Crystal record: BaAl2PbO6 (R-3)

This crystal was built from BaB2PbO6 (R-3; itself a constructed crystal) by replacing B by Al.

How was it computed?
We optimised the atoms and lattice with plane-wave HSE06 in our DFT code, keeping the symmetry. For comparison we relaxed it with r2SCAN (our DFT code) and the machine-learned potential MACE-MPA-0.

Computing times, on virtual CPUs of a shared AMD EPYC server
Method | k-points | One run
HSE06 (our DFT code) | 6×6×6 | 39 s on 4 CPUs
r2SCAN (our DFT code) | 6×6×6 | 47 s on 1 CPU
r2SCAN+rVV10 (our DFT code) | 6×6×6 | 34 s on 1 CPU
mTASK (VASP) | 6×6×6 | not given
HISS (our DFT code) | 3×3×3 | 38 s on 1 CPU
HSE06+BSE (VASP) | 6×6×6 | not given
MACE-MPA-0 | n/a | under 1 s on 1 CPU
One run is the wall time to compute the 10-atom cell from scratch, at fixed geometry with those k-points, plus any analysis of its bands, orbitals and charges, which differs between methods. Semilocal runs correct the energies, forces and stresses of HISS (our DFT code) for a coarse k-mesh, and a single run's time leaves them out. The time of a method with +BSE in its name includes its semilocal bands and screening, but not the run whose gap it borrows.

An atom moved by 1.1 Å as the cell relaxed, so its bonds may not be those that it was built with. Spin-orbit coupling is left out of the properties listed below, though the crystal holds Pb.

Where are the atoms?
The crystal is trigonal (R-3). Its primitive cell in fractional coordinates:
a, b, c = 5.183, 5.183, 6.998 Å; α, β, γ = 111.74°, 90°, 120°
Al 0.1731 0.3461 0.5192
Al 0.8269 0.6539 0.4808
O 0.5587 0.4746 0.6623
O 0.4413 0.5254 0.3377
O 0.1877 0.7464 0.6623
O 0.8123 0.2536 0.3377
O 0.9159 0.1036 0.6623
O 0.0841 0.8964 0.3377
Ba 0 0 0
Pb 0.5 0 0.5

Pb has 6 O at 2.15 Å.

What does the calculation predict?
Band gap (eV): HSE06 gives 4.16, r2SCAN gives 3.11
Formation energy (eV/atom): HSE06 gives −2.354, r2SCAN gives −2.516, MACE-MPA-0 gives −2.448
Volume per atom (Å³): HSE06 gives 14.72, r2SCAN gives 14.87, MACE-MPA-0 gives 15.41
Bulk modulus (GPa): MACE-MPA-0 gives 98
Harmonic-mean electron mass (m_e): r2SCAN gives 0.503
Harmonic-mean hole mass (m_e): r2SCAN gives 1.60

In HSE06 the gap is indirect. mTASK in the program VASP disagrees on the harmonic-mean electron mass, giving 0.742 m_e. Excitons were added by the Bethe-Salpeter equation (HSE06+BSE, in VASP), on r2SCAN bands moved rigidly to the gap of HSE06. In tests, such excitons' binding energies lay 10 to 90% above those of published calculations. The ions are held still. In a polar crystal their screening weakens the real binding, at times severalfold if it is well under 1 eV. The equation's k-mesh and limited bands can put its refractive index 5% off, or 10% near the absorption edge. HSE06's gap is often 1 to 3 eV too narrow in a wide-gap crystal, and about 1 eV in a thin film, which puts the excitons too low by as much, and an index up to 15% too high. In HSE06+BSE, the lowest direct exciton's binding energy is 1.04 eV, the lowest bright exciton's energy is 3.58 eV and the mean refractive index at 589 nm is 1.91. The binding energy counts from the smallest direct gap, and that exciton is dark or weak.

What is known of its stability?
At 0 K, HSE06 finds no imaginary vibration at the zone centre.